Relaxed crystal structures

MnGe2O6 (Pnnm), relaxed in r2SCAN:
{"group": "Pnnm", "cell": {"a": 13.229, "b": 4.408, "c": 2.867}, "sites": [["Mn", "2a", 0, 0, 0], ["Ge", "4g", 0.3336, -0.0027, 0], ["O", "4g", 0.1023, 0.3032, 0], ["O", "4g", 0.4354, 0.3038, 0], ["O", "4g", 0.7686, 0.3093, 0]]}

MnGeO4 (Pmn21), relaxed in HSEsol:
{"group": "Pmn2_1", "cell": {"a": 2.841, "b": 8.713, "c": 4.357}, "sites": [["Mn", "2a", 0, 0.8764, 0], ["Ge", "2a", 0, 0.374, 0.0024], ["O", "2a", 0, 0.0276, 0.3041], ["O", "2a", 0, 0.7231, 0.6968], ["O", "2a", 0, 0.5282, 0.3085], ["O", "2a", 0, 0.2208, 0.694]]}

MnGeO4 (P21/c), relaxed in r2SCAN:
{"group": "P2_1/c", "cell": {"a": 5.762, "b": 4.397, "c": 5.254, "beta": 123.19}, "sites": [["Mn", "2a", 0, 0, 0], ["Ge", "2b", 0.5, 0, 0], ["O", "4e", 0.154, 0.3056, 0.3058], ["O", "4e", 0.6518, 0.3068, 0.3057]]}
